Relaxed surfaces of MnFeCoPt (F-43m)

Miller indices refer to the conventional cell with roughly a = 6.0 Å. A slab's termination, or an adsorbate's site, needn't be the most stable one. Unless it was free, the lattice is the bulk crystal's, which may come from another functional.

A (110) slab (5 Co, 5 Fe, 5 Mn and 5 Pt atoms, net moment 46.9 μB), relaxed in r2SCAN:
20
Lattice="4.2341 0 0 0 5.988 0 0 0 22.7482" pbc="T T F"
Mn 0 5.983 6.999
Fe 0 3.005 7.198
Pt 2.117 4.438 7.246
Co 2.117 1.546 7.309
Fe 2.117 0.003 9.212
Pt 0 1.475 9.262
Mn 2.117 2.992 9.295
Co 0 4.505 9.279
Mn 0 0 11.374
Co 2.117 1.493 11.374
Fe 0 2.992 11.374
Pt 2.117 4.508 11.374
Fe 2.117 0.003 13.536
Pt 0 1.475 13.486
Mn 2.117 2.992 13.454
Co 0 4.505 13.469
Co 2.117 1.546 15.44
Pt 2.117 4.438 15.503
Fe 0 3.005 15.55
Mn 0 5.983 15.75

A (331) slab (8 Co, 8 Fe, 8 Mn and 8 Pt atoms, net moment 76.4 μB), relaxed in r2SCAN with the first 12 atoms held:
32
Lattice="4.2341 0 0 2.1171 9.2281 0 0 0 24.9264" pbc="T T F"
Fe 4.234 3.885 10.574
Co 2.117 2.428 10.918
Mn 4.234 0.971 11.261
Pt 4.234 8.742 11.605
Fe 2.117 7.285 11.948
Co 4.234 5.828 12.291
Mn 2.117 4.371 12.635
Pt 4.234 2.914 12.978
Fe 2.117 1.457 13.322
Co 0 0 13.665
Mn 4.234 7.771 14.009
Pt 2.117 6.314 14.352
Mn 2.117 9.178 7.155
Pt 4.234 7.682 7.647
Fe 2.117 6.298 7.88
Co 4.234 4.905 8.344
Mn 2.117 3.374 8.37
Pt 4.234 1.928 8.924
Fe 2.117 0.518 9.098
Co 2.117 8.25 9.588
Mn 4.234 6.788 9.948
Pt 2.117 5.312 10.246
Fe 4.234 4.882 14.712
Co 2.117 3.426 15.012
Mn 4.234 1.922 15.338
Pt 2.117 0.425 15.836
Fe 2.117 8.229 16.019
Co 4.234 6.82 16.271
Mn 2.117 5.39 16.903
Pt 4.234 3.848 16.985
Fe 2.117 2.529 17.29
Co 4.234 1.052 17.56

A (111) slab (3 Co, 3 Fe, 3 Mn and 3 Pt atoms, net moment 28.3 μB), relaxed in r2SCAN with the first 4 atoms held:
12
Lattice="4.2341 0 0 -2.1171 3.6669 0 0 0 23.7872" pbc="T T F"
Mn 0 2.445 10.597
Pt 2.117 1.222 11.461
Fe 0 0 12.326
Co 0 2.445 13.19
Mn 0 0 7.143
Pt 0 2.445 8.114
Fe 2.117 1.222 8.758
Co 0 0 9.757
Mn 2.117 1.222 14.028
Pt 0 0 15.011
Fe 0 2.445 15.646
Co 2.117 1.222 16.398

A (211) slab (9 Co, 9 Fe, 9 Mn and 9 Pt atoms, net moment 85.7 μB), relaxed in r2SCAN with the first 12 atoms held:
36
Lattice="4.2341 0 0 0 10.3714 0 0 0 24.0583" pbc="T T F"
Co 0 0.864 10.807
Mn 0 3.457 10.807
Pt 0 6.05 10.807
Fe 0 8.643 10.807
Mn 2.117 0 12.029
Pt 2.117 2.593 12.029
Fe 2.117 5.186 12.029
Co 2.117 7.779 12.029
Fe 0 1.729 13.251
Co 0 4.321 13.251
Mn 0 6.914 13.251
Pt 0 9.507 13.251
Mn 2.117 3.533 7.094
Pt 2.117 6.156 7.315
Fe 2.117 8.731 7.266
Co 2.117 0.855 7.387
Mn 0 10.348 8.248
Fe 0 5.188 8.29
Pt 0 2.623 8.364
Co 0 7.812 8.377
Fe 2.117 1.75 9.561
Co 2.117 4.322 9.598
Mn 2.117 6.941 9.633
Pt 2.117 9.531 9.624
Co 2.117 0.873 14.426
Mn 2.117 3.445 14.443
Pt 2.117 6.037 14.449
Fe 2.117 8.613 14.489
Co 0 7.725 15.624
Pt 0 2.65 15.732
Mn 0 0.019 15.788
Fe 0 5.236 15.775
Fe 2.117 1.68 16.739
Co 2.117 4.258 16.688
Pt 2.117 9.41 16.783
Mn 2.117 6.796 16.985
